Relaxed surfaces of Zn4CdS5 (R3m)

Miller indices refer to the conventional cell with roughly a = 3.9 Å, c = 47.5 Å. A slab's termination, or an adsorbate's site, needn't be the most stable one. Unless it was free, the lattice is the bulk crystal's, which may come from another functional.

A (11-20) slab (6 Cd, 30 S and 24 Zn atoms), relaxed in r2SCAN+rVV10:
60
Lattice="6.6682 0 0 2.2227 15.8852 0 0 0 24.0047" pbc="T T F"
S 4.5 5.341 6.66
S 6.677 2.319 7.122
S 2.19 9 7.096
S 4.444 15.133 7.149
S 6.648 12.055 7.154
Cd 2.482 6.567 7.315
Zn 4.682 3.284 7.583
Zn 0.248 0.168 7.719
Zn 6.877 9.89 7.707
Zn 4.676 12.975 7.731
Cd 5.474 6.334 8.756
Zn 1.071 3.063 9.032
S 1.099 5.386 9
S 3.303 2.329 9.141
Zn 3.238 9.649 9.05
Zn 7.707 12.765 9.081
Zn 5.511 15.879 9.057
S 5.449 8.855 9.151
S 3.246 11.985 9.198
S 7.715 15.092 9.21
S 4.44 5.399 10.892
S 6.658 2.337 11.025
S 2.123 8.905 11.012
S 6.584 11.988 11.022
S 4.403 15.109 11.018
Zn 6.635 0 11.11
Zn 4.428 3.083 11.072
Cd 2.133 6.374 11.072
Zn 6.565 9.647 11.091
Zn 4.373 12.77 11.108
Zn 3.301 0 12.895
Zn 1.094 3.083 12.933
Cd 5.467 6.374 12.933
Zn 3.231 9.647 12.914
Zn 7.708 12.77 12.897
S 3.324 2.337 12.98
S 5.457 8.905 12.993
S 3.25 11.988 12.983
S 7.737 15.109 12.987
S 1.106 5.399 13.113
S 6.58 11.985 14.807
S 4.381 15.092 14.795
S 6.637 2.329 14.864
S 2.114 8.855 14.854
Zn 4.373 12.765 14.923
Zn 8.846 15.879 14.947
Zn 4.405 3.063 14.972
S 4.433 5.386 15.004
Zn 6.572 9.649 14.955
Cd 2.14 6.334 15.248
Zn 3.582 0.168 16.286
Zn 3.543 9.89 16.298
Zn 8.01 12.975 16.273
Zn 1.348 3.284 16.422
Cd 5.816 6.567 16.689
S 3.343 2.319 16.882
S 5.524 9 16.909
S 3.314 12.055 16.851
S 7.778 15.133 16.856
S 1.166 5.341 17.345

A (0 1 -1 20) slab (6 Cd, 30 S and 24 Zn atoms), relaxed in r2SCAN+rVV10 with the first 20 atoms held:
60
Lattice="3.8499 0 0 0 27.3202 0 0 0 24.4206" pbc="T T F"
Zn 1.925 2.88 11.124
S 0 6.937 11.067
S 0 1.542 11.164
S 0 23.459 11.248
Zn 1.925 24.8 11.213
Cd 1.925 8.475 11.307
S 0 18.056 11.334
Zn 1.925 19.396 11.298
S 0 12.65 11.415
Zn 1.925 13.993 11.383
S 1.925 4.225 13.006
Zn 0 0.167 13.063
S 1.925 26.15 13.103
Cd 0 5.762 13.246
Zn 0 16.683 13.236
S 1.925 20.746 13.187
Zn 0 22.087 13.152
Zn 0 11.28 13.322
S 1.925 15.343 13.272
S 1.925 9.937 13.353
S 0 12.613 6.89
S 0 1.421 7.276
S 0 6.935 7.253
S 0 17.929 7.421
S 0 23.337 7.358
Cd 1.925 13.908 7.594
Zn 1.925 2.48 7.797
Zn 1.925 7.997 7.802
Zn 1.925 18.993 7.947
Zn 1.925 24.392 7.881
Zn 0 5.596 9.125
Cd 0 11.423 9.104
Zn 0 0.18 9.226
S 1.925 4.251 9.23
S 1.925 9.813 9.162
Zn 0 22.1 9.315
S 1.925 26.161 9.321
Zn 0 16.743 9.411
S 1.925 20.75 9.396
S 1.925 15.424 9.54
S 0 1.413 15.042
S 0 23.464 14.979
S 0 18.102 15.099
Zn 1.925 24.782 15.075
Cd 1.925 3.007 15.221
S 0 12.696 15.182
Zn 1.925 14.041 15.244
Zn 1.925 19.446 15.166
S 0 7.298 15.253
Zn 1.925 8.644 15.331
Zn 0 21.79 16.524
Zn 0 16.384 16.593
Zn 0 5.535 16.695
Zn 0 10.981 16.679
Cd 0 26.948 16.714
S 1.925 20.746 17.077
S 1.925 4.495 17.248
S 1.925 9.939 17.241
S 1.925 15.342 17.154
S 1.925 25.58 17.251

A (11-23) slab (6 Cd, 30 S and 24 Zn atoms), relaxed in r2SCAN+rVV10 with the first 23 atoms held:
60
Lattice="6.6682 0 0 -1.1114 16.0014 0 0 0 25.5432" pbc="T T F"
Cd 2.223 5.492 10.709
S 2.223 7.989 11.012
Zn 0 8.739 11.103
S 0 11.044 11.382
Zn 4.445 11.789 11.472
S 4.445 14.094 11.752
Zn 2.223 14.839 11.842
S 3.334 1.143 12.121
Zn 1.111 1.884 12.211
S 1.111 4.179 12.489
Cd 5.557 5.26 12.62
S 5.557 7.757 12.923
Zn 3.334 8.507 13.014
S 3.334 10.812 13.293
Zn 1.111 11.557 13.383
S 1.111 13.862 13.663
Zn 5.557 14.608 13.753
S 0 0.912 14.032
Zn 4.445 1.652 14.122
S 4.445 3.948 14.4
Cd 2.223 5.029 14.531
S 2.223 7.526 14.834
Zn 0 8.276 14.925
S 2.176 8.212 7.18
S 0.04 11.569 7.518
Zn 0.412 9.351 7.73
S 4.487 14.579 7.898
Zn 4.725 12.352 8.195
S 3.393 1.637 8.278
S 1.392 4.723 8.385
Zn 2.524 15.432 8.561
Zn 1.421 2.557 8.89
Cd 5.988 5.842 8.893
Zn 3.245 8.859 8.99
S 5.521 8.248 9.133
S 3.307 11.197 9.543
Zn 1.116 11.99 9.491
S 1.081 14.296 9.91
Zn 5.546 15.082 9.87
Zn 4.444 2.198 10.241
S -0.012 1.39 10.255
S 4.524 4.506 10.473
S -0.029 10.582 15.182
Zn 4.412 11.319 15.305
S 4.422 13.648 15.551
Zn 2.198 14.384 15.684
S 3.368 0.744 15.994
Zn 1.081 1.388 15.999
S 0.911 3.734 16.322
Zn 3.665 8.354 16.394
Cd 5.307 4.906 16.605
Zn 1.423 11.358 16.735
S 5.619 7.341 16.821
Zn -0.771 14.365 17.101
S 3.408 10.423 17.201
Zn 4.897 1.432 17.56
S 1.21 13.441 17.56
S 0.199 0.463 17.942
Cd 2.503 3.568 18.013
S 4.713 3.411 18.714
